Relaxed structures from a DFT study of Cl substituting for Si at the Σ3 (112)[1-10] symmetric tilt grain boundary in fluorite CoSi2

They can include metastable forms and reference structures, such as a clean host or a free molecule. Learned potentials proposed many of the starting structures, and made any amorphous part.

A slab (66 Co and 132 Si atoms), relaxed in r2SCAN with the first 27 atoms held:
198
Lattice="11.276 0 0 0 9.2068 0 0 0 36.63" pbc="T T F"
Si 0.942 2.056 15.955
Si 4.701 2.056 15.955
Si 8.459 2.056 15.955
Co 0.942 4.343 16.138
Co 4.701 4.343 16.138
Co 8.459 4.343 16.138
Si 0.942 6.712 16.061
Si 4.701 6.712 16.061
Si 8.459 6.712 16.061
Si 2.821 5.323 17.182
Si 6.58 5.323 17.182
Si 10.339 5.323 17.182
Co 2.821 7.716 17.198
Co 6.58 7.716 17.198
Co 10.339 7.716 17.198
Si 2.821 0.9 17.333
Si 6.58 0.9 17.333
Si 10.339 0.9 17.333
Si 0.942 2.677 18.299
Si 4.701 2.677 18.299
Si 8.459 2.677 18.299
Co 0.942 4.953 18.475
Co 4.701 4.953 18.475
Co 8.459 4.953 18.475
Si 0.942 7.269 18.515
Si 4.701 7.269 18.515
Si 8.459 7.269 18.515
Si 0.971 3.613 5.93
Si 2.948 6.735 6.356
Si 10.233 6.726 6.362
Co 6.6 4.187 6.529
Si 6.59 6.372 6.598
Co 2.162 4.862 7.179
Co 11.031 4.854 7.171
Si 4.589 5.008 7.405
Si 8.602 5.011 7.405
Co 0.952 7.102 7.37
Co 4.759 7.35 7.409
Co 8.421 7.353 7.407
Si 0.949 0.211 7.548
Si 4.705 0.392 7.556
Si 8.463 0.395 7.551
Co 2.801 1.119 8.519
Co 10.37 1.122 8.515
Co 6.585 1.238 8.47
Si 2.818 8.041 8.494
Si 10.358 8.044 8.493
Si 6.59 8.139 8.528
Si 2.865 3.348 8.582
Si 10.297 3.356 8.581
Si 6.576 3.481 8.592
Co 0.946 4.272 9.441
Si 0.947 1.927 9.616
Si 4.696 1.947 9.601
Si 8.474 1.946 9.6
Co 4.691 4.258 9.619
Co 8.47 4.255 9.617
Si 0.946 6.526 9.552
Si 4.709 6.554 9.571
Si 8.459 6.553 9.57
Si 2.818 0.415 10.686
Si 6.583 0.443 10.655
Si 10.348 0.416 10.683
Si 2.794 5.006 10.658
Si 6.583 5.034 10.671
Si 10.371 5.007 10.653
Co 2.811 7.315 10.656
Co 6.584 7.337 10.663
Co 10.357 7.316 10.653
Si 0.943 3.512 11.684
Si 0.945 8.111 11.727
Si 4.698 8.098 11.72
Si 8.471 8.097 11.72
Co 0.945 1.206 11.78
Co 4.697 1.19 11.771
Co 8.47 1.189 11.771
Si 4.699 3.487 11.783
Si 8.46 3.486 11.782
Co 2.807 4.247 12.841
Co 10.354 4.248 12.838
Si 2.82 6.548 12.821
Si 6.579 6.549 12.824
Si 10.338 6.549 12.818
Si 6.583 1.949 12.864
Si 2.82 1.957 12.87
Si 10.345 1.957 12.87
Co 6.581 4.247 12.857
Si 0.942 0.435 13.917
Si 4.701 0.433 13.917
Si 8.459 0.433 13.916
Si 0.942 5.034 13.924
Si 4.692 5.032 13.919
Si 8.47 5.031 13.919
Co 0.941 7.328 13.891
Co 4.699 7.328 13.89
Co 8.461 7.328 13.89
Si 2.822 8.109 14.912
Si 6.581 8.109 14.909
Si 10.34 8.109 14.912
Si 2.818 3.577 15.015
Si 6.58 3.577 15.024
Si 10.341 3.578 15.014
Co 2.823 1.181 15.1
Co 6.58 1.181 15.098
Co 10.337 1.181 15.1
Co 2.821 1.868 19.337
Co 6.58 1.869 19.336
Co 10.339 1.868 19.337
Si 2.821 8.74 19.43
Si 6.58 8.741 19.43
Si 10.339 8.74 19.43
Si 2.821 4.192 19.542
Si 6.58 4.193 19.543
Si 10.338 4.192 19.542
Si 0.942 1.146 20.53
Si 4.701 1.147 20.529
Si 8.459 1.147 20.529
Si 0.942 5.734 20.593
Si 4.701 5.734 20.593
Si 8.459 5.734 20.593
Co 0.942 8.069 20.587
Co 4.7 8.069 20.587
Co 8.459 8.069 20.587
Si 2.822 2.644 21.592
Si 6.581 2.645 21.592
Si 10.339 2.644 21.592
Co 2.821 4.963 21.676
Co 6.579 4.963 21.676
Co 10.338 4.963 21.676
Si 2.821 7.269 21.681
Si 6.579 7.268 21.681
Si 10.338 7.269 21.681
Co 0.942 1.9 22.688
Co 4.701 1.9 22.688
Co 8.459 1.9 22.688
Si 0.941 4.193 22.744
Si 4.699 4.192 22.745
Si 8.458 4.192 22.745
Si 0.942 8.808 22.757
Si 4.701 8.808 22.756
Si 8.459 8.808 22.756
Si 2.82 1.142 23.799
Si 6.579 1.142 23.8
Si 10.337 1.142 23.799
Si 2.823 5.732 23.842
Si 6.582 5.732 23.842
Si 10.34 5.733 23.842
Co 2.821 8.043 23.846
Co 6.58 8.043 23.846
Co 10.338 8.043 23.846
Si 0.943 2.655 24.879
Si 4.702 2.655 24.879
Si 8.461 2.655 24.879
Co 0.944 4.95 24.911
Co 4.703 4.95 24.911
Co 8.462 4.95 24.911
Si 0.941 7.251 24.913
Si 4.7 7.251 24.913
Si 8.458 7.251 24.913
Co 2.822 1.885 25.983
Co 6.581 1.886 25.983
Co 10.34 1.885 25.983
Si 2.823 4.195 26.006
Si 6.582 4.195 26.006
Si 10.34 4.195 26.006
Si 2.821 8.789 26.012
Si 6.58 8.789 26.012
Si 10.338 8.789 26.012
Si 0.942 1.136 27.055
Si 4.701 1.136 27.055
Si 8.46 1.136 27.055
Si 0.946 5.713 27.058
Si 4.704 5.712 27.058
Si 8.463 5.712 27.058
Co 0.94 8.014 27.098
Co 4.699 8.014 27.099
Co 8.457 8.014 27.099
Si 2.825 2.677 28.142
Si 6.584 2.677 28.142
Si 10.342 2.677 28.142
Co 2.825 4.984 28.183
Co 6.584 4.984 28.183
Co 10.342 4.984 28.183
Si 2.818 7.226 28.188
Si 6.577 7.226 28.188
Si 10.336 7.226 28.188
Si 0.945 4.135 29.139
Si 4.704 4.135 29.139
Si 8.463 4.135 29.139
Si 0.949 8.847 29.145
Si 4.708 8.848 29.146
Si 8.466 8.848 29.146
Co 0.947 1.867 29.246
Co 4.705 1.868 29.246
Co 8.464 1.868 29.246
Si 2.827 1.102 30.135
Si 6.585 1.102 30.135
Si 10.344 1.102 30.135

A slab (1 Cl, 66 Co and 131 Si atoms), relaxed in r2SCAN with the first 27 atoms held:
198
Lattice="11.276 0 0 0 9.2068 0 0 0 36.63" pbc="T T F"
Si 0.942 2.056 15.955
Si 4.701 2.056 15.955
Si 8.459 2.056 15.955
Co 0.942 4.343 16.138
Co 4.701 4.343 16.138
Co 8.459 4.343 16.138
Si 0.942 6.712 16.061
Si 4.701 6.712 16.061
Si 8.459 6.712 16.061
Si 2.821 5.323 17.182
Si 6.58 5.323 17.182
Si 10.339 5.323 17.182
Co 2.821 7.716 17.198
Co 6.58 7.716 17.198
Co 10.339 7.716 17.198
Si 2.821 0.9 17.333
Si 6.58 0.9 17.333
Si 10.339 0.9 17.333
Si 0.942 2.677 18.299
Si 4.701 2.677 18.299
Si 8.459 2.677 18.299
Co 0.942 4.953 18.475
Co 4.701 4.953 18.475
Co 8.459 4.953 18.475
Si 0.942 7.269 18.515
Si 4.701 7.269 18.515
Si 8.459 7.269 18.515
Cl 2.827 7.161 5.536
Co 10.313 4.248 6.466
Co 6.615 4.251 6.466
Si 6.581 6.463 6.512
Si 10.343 6.461 6.511
Co 2.824 5.312 6.652
Co 1.14 7.249 7.287
Co 4.51 7.251 7.287
Co 8.462 7.292 7.425
Si 0.944 0.382 7.535
Si 4.702 0.385 7.535
Si 8.46 0.357 7.539
Si 0.857 4.945 7.513
Si 4.793 4.947 7.513
Si 8.464 4.975 7.487
Si 2.823 3.546 8.367
Si 6.504 8.067 8.428
Si 10.42 8.066 8.427
Co 2.823 1.221 8.458
Co 6.574 1.171 8.455
Co 10.349 1.169 8.454
Si 6.599 3.434 8.556
Si 10.32 3.433 8.557
Si 2.825 8.149 8.597
Si 0.961 6.554 9.54
Si 4.685 6.555 9.541
Si 8.462 1.93 9.594
Si 0.952 1.965 9.595
Si 4.696 1.966 9.594
Co 0.938 4.25 9.627
Co 8.461 4.237 9.645
Co 4.709 4.252 9.628
Si 8.461 6.538 9.58
Si 6.582 0.433 10.638
Si 10.341 0.432 10.637
Co 6.559 7.325 10.602
Co 10.364 7.325 10.601
Si 2.823 0.454 10.656
Si 2.824 5.001 10.681
Si 6.583 5.016 10.683
Si 10.341 5.015 10.682
Co 2.823 7.324 10.665
Si 0.941 8.103 11.724
Si 4.705 8.104 11.723
Si 8.461 8.087 11.691
Co 0.941 1.186 11.768
Co 4.705 1.187 11.768
Co 8.462 1.175 11.768
Si 0.947 3.486 11.789
Si 4.697 3.486 11.789
Si 8.459 3.473 11.797
Si 2.821 6.542 12.822
Si 6.577 6.557 12.794
Si 10.34 6.557 12.794
Si 2.822 1.947 12.868
Si 6.583 1.949 12.863
Si 10.338 1.949 12.863
Co 2.822 4.238 12.872
Co 6.582 4.249 12.866
Co 10.338 4.249 12.866
Si 0.939 0.435 13.916
Si 4.703 0.435 13.916
Si 8.459 0.431 13.914
Si 0.941 5.035 13.926
Si 4.702 5.036 13.926
Si 8.46 5.037 13.927
Co 0.939 7.331 13.889
Co 4.703 7.331 13.889
Co 8.459 7.328 13.874
Si 2.822 8.107 14.909
Si 6.585 8.107 14.906
Si 10.335 8.106 14.906
Si 2.821 3.575 15.03
Si 6.579 3.575 15.026
Si 10.339 3.575 15.027
Co 2.822 1.18 15.098
Co 6.582 1.18 15.098
Co 10.338 1.18 15.099
Co 2.821 1.869 19.336
Co 6.58 1.869 19.336
Co 10.339 1.869 19.336
Si 2.822 8.741 19.431
Si 6.58 8.741 19.431
Si 10.339 8.741 19.431
Si 2.821 4.192 19.542
Si 6.58 4.192 19.542
Si 10.338 4.192 19.542
Si 0.942 1.147 20.529
Si 4.701 1.147 20.529
Si 8.46 1.147 20.529
Si 0.942 5.734 20.593
Si 4.701 5.734 20.593
Si 8.46 5.734 20.593
Co 0.942 8.07 20.587
Co 4.7 8.07 20.587
Co 8.459 8.07 20.587
Si 2.822 2.645 21.592
Si 6.581 2.645 21.592
Si 10.34 2.645 21.592
Co 2.821 4.964 21.676
Co 6.58 4.964 21.675
Co 10.338 4.964 21.675
Si 2.821 7.269 21.682
Si 6.58 7.269 21.681
Si 10.338 7.269 21.681
Co 0.943 1.901 22.688
Co 4.701 1.901 22.688
Co 8.46 1.9 22.688
Si 0.941 4.194 22.745
Si 4.7 4.194 22.745
Si 8.458 4.194 22.744
Si 0.943 8.809 22.756
Si 4.702 8.809 22.756
Si 8.46 8.809 22.756
Si 2.821 1.143 23.799
Si 6.579 1.143 23.799
Si 10.338 1.143 23.799
Si 2.824 5.734 23.842
Si 6.583 5.734 23.842
Si 10.341 5.734 23.842
Co 2.822 8.044 23.846
Co 6.58 8.044 23.846
Co 10.339 8.044 23.846
Si 0.944 2.656 24.879
Si 4.703 2.656 24.879
Si 8.462 2.656 24.879
Co 0.945 4.951 24.911
Co 4.704 4.951 24.911
Co 8.462 4.951 24.911
Si 0.942 7.253 24.913
Si 4.701 7.253 24.913
Si 8.459 7.253 24.913
Co 2.824 1.887 25.983
Co 6.582 1.887 25.983
Co 10.341 1.887 25.983
Si 2.824 4.197 26.006
Si 6.582 4.197 26.006
Si 10.341 4.197 26.006
Si 2.822 8.79 26.012
Si 6.581 8.79 26.011
Si 10.339 8.791 26.012
Si 0.943 1.138 27.055
Si 4.702 1.138 27.055
Si 8.461 1.138 27.055
Si 0.947 5.714 27.058
Si 4.705 5.714 27.058
Si 8.464 5.714 27.058
Co 0.941 8.016 27.099
Co 4.7 8.016 27.099
Co 8.458 8.016 27.098
Si 2.826 2.679 28.142
Si 6.585 2.679 28.142
Si 10.343 2.679 28.142
Co 2.826 4.986 28.183
Co 6.585 4.986 28.183
Co 10.343 4.986 28.183
Si 2.82 7.227 28.188
Si 6.578 7.228 28.188
Si 10.337 7.228 28.188
Si 0.946 4.137 29.139
Si 4.705 4.137 29.139
Si 8.464 4.137 29.139
Si 0.95 8.85 29.146
Si 4.709 8.85 29.145
Si 8.467 8.849 29.145
Co 0.948 1.87 29.246
Co 4.706 1.87 29.246
Co 8.465 1.869 29.246
Si 2.828 1.105 30.135
Si 6.586 1.105 30.135
Si 10.345 1.105 30.135

A slab (66 Co and 132 Si atoms), relaxed in r2SCAN with the first 27 atoms held:
198
Lattice="11.276 0 0 0 9.2068 0 0 0 36.63" pbc="T T F"
Si 0.942 2.056 15.955
Si 4.701 2.056 15.955
Si 8.459 2.056 15.955
Co 0.942 4.343 16.138
Co 4.701 4.343 16.138
Co 8.459 4.343 16.138
Si 0.942 6.712 16.061
Si 4.701 6.712 16.061
Si 8.459 6.712 16.061
Si 2.821 5.323 17.182
Si 6.58 5.323 17.182
Si 10.339 5.323 17.182
Co 2.821 7.716 17.198
Co 6.58 7.716 17.198
Co 10.339 7.716 17.198
Si 2.821 0.9 17.333
Si 6.58 0.9 17.333
Si 10.339 0.9 17.333
Si 0.942 2.677 18.299
Si 4.701 2.677 18.299
Si 8.459 2.677 18.299
Co 0.942 4.953 18.475
Co 4.701 4.953 18.475
Co 8.459 4.953 18.475
Si 0.942 7.269 18.515
Si 4.701 7.269 18.515
Si 8.459 7.269 18.515
Si 2.825 7.471 6.084
Co 6.618 4.206 6.475
Co 10.31 4.204 6.475
Si 6.612 6.425 6.527
Si 10.313 6.424 6.526
Co 2.825 5.337 6.605
Co 1.01 7.259 7.314
Co 4.64 7.26 7.315
Co 8.463 7.301 7.408
Si 0.979 0.363 7.515
Si 4.669 0.365 7.516
Si 8.461 0.37 7.508
Si 0.862 4.968 7.506
Si 4.788 4.969 7.507
Si 8.464 4.975 7.476
Co 6.569 1.2 8.435
Co 10.356 1.199 8.434
Si 2.821 3.554 8.411
Si 6.542 8.101 8.438
Si 10.384 8.1 8.438
Co 2.824 1.244 8.501
Si 2.825 8.133 8.543
Si 6.59 3.453 8.572
Si 10.329 3.452 8.573
Si 0.949 6.557 9.547
Si 4.697 6.558 9.548
Si 8.463 1.942 9.583
Si 0.949 1.97 9.608
Si 4.7 1.97 9.607
Co 0.936 4.257 9.635
Co 4.71 4.257 9.635
Co 8.461 4.254 9.64
Si 8.46 6.554 9.57
Si 6.577 0.444 10.623
Si 10.345 0.443 10.621
Co 2.823 7.325 10.642
Co 6.569 7.338 10.613
Co 10.353 7.338 10.611
Si 2.823 0.452 10.663
Si 2.824 5.003 10.685
Si 6.583 5.027 10.688
Si 10.341 5.027 10.687
Si 0.944 8.102 11.722
Si 4.702 8.103 11.721
Si 8.461 8.099 11.698
Co 0.939 1.183 11.772
Co 4.707 1.184 11.772
Co 8.462 1.183 11.755
Si 0.947 3.485 11.788
Si 4.696 3.485 11.788
Si 8.459 3.482 11.791
Si 2.821 6.55 12.811
Si 6.579 6.561 12.799
Si 10.337 6.561 12.798
Si 2.822 1.95 12.866
Si 6.585 1.952 12.859
Si 10.337 1.952 12.86
Co 2.821 4.245 12.877
Co 6.582 4.253 12.868
Co 10.338 4.253 12.868
Si 0.939 0.435 13.917
Si 4.703 0.435 13.917
Si 8.459 0.436 13.906
Si 0.942 5.038 13.927
Si 4.702 5.038 13.927
Si 8.46 5.04 13.927
Co 0.94 7.33 13.888
Co 4.702 7.33 13.888
Co 8.459 7.332 13.879
Si 2.822 8.107 14.908
Si 6.583 8.108 14.906
Si 10.336 8.108 14.907
Si 2.821 3.574 15.032
Si 6.58 3.576 15.027
Si 10.338 3.576 15.027
Co 2.821 1.179 15.099
Co 6.582 1.182 15.097
Co 10.337 1.181 15.097
Co 2.821 1.868 19.336
Co 6.58 1.868 19.337
Co 10.339 1.868 19.336
Si 2.821 8.74 19.431
Si 6.58 8.74 19.431
Si 10.339 8.74 19.431
Si 2.821 4.191 19.541
Si 6.58 4.192 19.542
Si 10.338 4.192 19.541
Si 0.942 1.146 20.528
Si 4.701 1.146 20.528
Si 8.459 1.146 20.528
Si 0.942 5.733 20.593
Si 4.701 5.733 20.593
Si 8.459 5.733 20.593
Co 0.942 8.069 20.587
Co 4.7 8.069 20.587
Co 8.459 8.069 20.587
Si 2.822 2.644 21.592
Si 6.581 2.644 21.592
Si 10.339 2.644 21.592
Co 2.821 4.962 21.675
Co 6.579 4.962 21.675
Co 10.338 4.963 21.675
Si 2.821 7.268 21.681
Si 6.579 7.268 21.681
Si 10.338 7.268 21.681
Co 0.942 1.899 22.687
Co 4.701 1.899 22.687
Co 8.459 1.898 22.688
Si 0.941 4.191 22.744
Si 4.699 4.191 22.744
Si 8.458 4.191 22.744
Si 0.942 8.807 22.757
Si 4.701 8.807 22.757
Si 8.46 8.807 22.757
Si 2.82 1.141 23.799
Si 6.579 1.141 23.799
Si 10.337 1.141 23.799
Si 2.823 5.731 23.842
Si 6.582 5.731 23.842
Si 10.34 5.731 23.842
Co 2.821 8.041 23.847
Co 6.579 8.041 23.846
Co 10.338 8.041 23.846
Si 0.943 2.653 24.879
Si 4.702 2.653 24.879
Si 8.461 2.653 24.879
Co 0.944 4.948 24.911
Co 4.703 4.948 24.911
Co 8.461 4.948 24.911
Si 0.941 7.25 24.913
Si 4.7 7.25 24.913
Si 8.458 7.25 24.913
Co 2.822 1.884 25.983
Co 6.581 1.884 25.983
Co 10.34 1.884 25.983
Si 2.823 4.193 26.006
Si 6.581 4.194 26.006
Si 10.34 4.194 26.006
Si 2.821 8.787 26.012
Si 6.58 8.787 26.012
Si 10.338 8.787 26.012
Si 0.942 1.134 27.055
Si 4.701 1.134 27.055
Si 8.46 1.134 27.055
Si 0.945 5.711 27.058
Si 4.704 5.711 27.058
Si 8.463 5.711 27.058
Co 0.94 8.012 27.099
Co 4.698 8.012 27.099
Co 8.457 8.012 27.099
Si 2.825 2.675 28.141
Si 6.583 2.676 28.141
Si 10.342 2.676 28.141
Co 2.825 4.982 28.183
Co 6.583 4.982 28.183
Co 10.342 4.982 28.183
Si 2.818 7.224 28.188
Si 6.577 7.224 28.188
Si 10.336 7.224 28.188
Si 0.945 4.133 29.139
Si 4.704 4.133 29.139
Si 8.462 4.133 29.139
Si 0.949 8.846 29.145
Si 4.707 8.846 29.145
Si 8.466 8.846 29.145
Co 0.947 1.866 29.246
Co 4.705 1.866 29.246
Co 8.464 1.866 29.246
Si 2.826 1.102 30.135
Si 6.585 1.101 30.135
Si 10.344 1.101 30.135

A slab (1 Cl, 66 Co and 131 Si atoms), relaxed in r2SCAN with the first 27 atoms held:
198
Lattice="11.276 0 0 0 9.2068 0 0 0 36.63" pbc="T T F"
Si 0.942 2.056 15.955
Si 4.701 2.056 15.955
Si 8.459 2.056 15.955
Co 0.942 4.343 16.138
Co 4.701 4.343 16.138
Co 8.459 4.343 16.138
Si 0.942 6.712 16.061
Si 4.701 6.712 16.061
Si 8.459 6.712 16.061
Si 2.821 5.323 17.182
Si 6.58 5.323 17.182
Si 10.339 5.323 17.182
Co 2.821 7.716 17.198
Co 6.58 7.716 17.198
Co 10.339 7.716 17.198
Si 2.821 0.9 17.333
Si 6.58 0.9 17.333
Si 10.339 0.9 17.333
Si 0.942 2.677 18.299
Si 4.701 2.677 18.299
Si 8.459 2.677 18.299
Co 0.942 4.953 18.475
Co 4.701 4.953 18.475
Co 8.459 4.953 18.475
Si 0.942 7.269 18.515
Si 4.701 7.269 18.515
Si 8.459 7.269 18.515
Cl 0.949 8.92 5.451
Co 2.837 4.096 6.511
Co 6.588 4.127 6.505
Co 10.338 4.097 6.511
Si 2.882 6.296 6.536
Si 10.289 6.297 6.537
Si 6.586 6.366 6.546
Co 0.948 7.272 7.221
Si 0.949 4.925 7.414
Co 4.694 7.255 7.402
Co 8.476 7.255 7.404
Si 4.7 0.347 7.526
Si 8.464 0.347 7.526
Si 0.946 0.467 7.501
Si 4.72 4.916 7.453
Si 8.453 4.917 7.453
Si 2.805 8.102 8.443
Si 10.366 8.102 8.442
Co 2.812 1.196 8.475
Co 6.583 1.192 8.459
Co 10.355 1.196 8.475
Si 6.585 8.089 8.462
Si 2.825 3.443 8.611
Si 6.58 3.439 8.603
Si 10.336 3.443 8.611
Si 0.944 6.569 9.471
Si 4.702 1.934 9.601
Si 8.464 1.934 9.602
Si 0.946 1.985 9.635
Co 0.945 4.288 9.625
Si 4.7 6.535 9.569
Si 8.465 6.535 9.57
Co 4.707 4.243 9.654
Co 8.458 4.242 9.654
Si 2.818 0.433 10.644
Si 6.582 0.431 10.639
Si 10.346 0.433 10.644
Co 2.804 7.328 10.603
Co 6.582 7.325 10.629
Co 10.361 7.329 10.602
Si 2.826 5.027 10.688
Si 6.583 5.022 10.692
Si 10.341 5.028 10.687
Si 0.945 8.105 11.709
Si 4.693 8.091 11.704
Si 8.472 8.091 11.703
Co 0.944 1.188 11.781
Co 4.702 1.173 11.772
Co 8.462 1.173 11.772
Si 0.941 3.493 11.783
Si 4.7 3.47 11.803
Si 8.459 3.47 11.803
Si 2.817 6.558 12.795
Si 6.579 6.552 12.809
Si 10.341 6.558 12.795
Si 2.825 1.948 12.865
Si 6.582 1.942 12.863
Si 10.339 1.948 12.865
Co 2.824 4.248 12.869
Co 6.58 4.244 12.873
Co 10.336 4.249 12.868
Si 0.942 0.433 13.92
Si 4.7 0.43 13.917
Si 8.459 0.43 13.917
Si 0.943 5.038 13.926
Si 4.701 5.036 13.929
Si 8.46 5.036 13.929
Co 0.942 7.33 13.882
Co 4.697 7.327 13.88
Co 8.462 7.327 13.88
Si 2.821 8.105 14.907
Si 6.581 8.104 14.904
Si 10.339 8.105 14.908
Si 2.821 3.575 15.028
Si 6.58 3.573 15.03
Si 10.339 3.575 15.027
Co 2.822 1.179 15.1
Co 6.58 1.177 15.099
Co 10.338 1.179 15.1
Co 2.822 1.869 19.335
Co 6.58 1.867 19.333
Co 10.338 1.87 19.335
Si 2.819 8.739 19.43
Si 6.581 8.738 19.432
Si 10.341 8.74 19.431
Si 2.82 4.196 19.546
Si 6.58 4.191 19.541
Si 10.339 4.197 19.547
Si 4.7 1.142 20.521
Si 8.46 1.143 20.521
Si 0.942 1.152 20.528
Si 0.942 5.736 20.599
Si 4.698 5.729 20.594
Si 8.463 5.73 20.595
Co 0.942 8.074 20.591
Co 4.696 8.065 20.586
Co 8.464 8.066 20.587
Si 2.823 2.647 21.588
Si 6.581 2.642 21.583
Si 10.34 2.649 21.589
Co 2.817 4.965 21.686
Co 6.579 4.958 21.674
Co 10.342 4.967 21.687
Si 2.816 7.273 21.698
Si 6.58 7.261 21.665
Si 10.343 7.275 21.701
Co 0.943 1.913 22.686
Co 4.703 1.894 22.673
Co 8.459 1.896 22.674
Si 4.699 4.19 22.746
Si 8.459 4.192 22.747
Si 0.941 4.213 22.777
Si 0.943 8.81 22.765
Si 4.688 8.8 22.755
Si 8.476 8.801 22.756
Si 2.821 1.136 23.777
Si 6.58 1.126 23.777
Si 10.338 1.138 23.778
Si 6.583 5.721 23.84
Co 6.581 8.03 23.816
Si 2.821 5.735 23.854
Si 10.345 5.737 23.855
Co 2.805 8.039 23.875
Co 10.356 8.042 23.879
Si 4.717 2.649 24.86
Si 0.945 2.686 24.876
Si 8.45 2.651 24.861
Co 4.701 4.94 24.92
Co 8.465 4.941 24.921
Si 4.706 7.237 24.888
Si 8.455 7.238 24.89
Co 0.945 5 24.965
Si 0.943 7.3 25.028
Co 2.836 1.892 25.937
Co 10.329 1.894 25.938
Co 6.583 1.87 25.957
Si 2.821 4.195 26.019
Si 6.582 4.182 26.004
Si 10.344 4.196 26.02
Si 2.821 8.787 26.043
Si 6.582 8.776 25.981
Si 10.343 8.788 26.047
Si 0.943 1.144 26.969
Si 4.705 1.095 27.021
Si 8.458 1.097 27.023
Si 0.947 5.748 27.136
Si 4.684 5.684 27.085
Si 8.485 5.685 27.088
Co 4.725 7.981 27.055
Co 8.436 7.982 27.059
Co 0.944 8.1 27.275
Si 2.83 2.613 28.115
Si 6.587 2.641 28.113
Si 10.342 2.615 28.116
Co 2.807 4.922 28.213
Co 6.585 4.941 28.185
Co 10.364 4.923 28.214
Si 2.851 7.202 28.178
Si 6.578 7.176 28.185
Si 10.31 7.204 28.18
Co 0.95 1.625 29.14
Si 0.949 3.945 29.137
Si 4.708 4.069 29.131
Si 8.461 4.071 29.134
Si 4.736 8.753 29.147
Si 8.434 8.757 29.148
Co 4.705 1.801 29.2
Co 8.47 1.804 29.202
Si 2.831 0.906 29.962
Si 10.346 0.901 29.957
Si 6.587 1.087 30.115
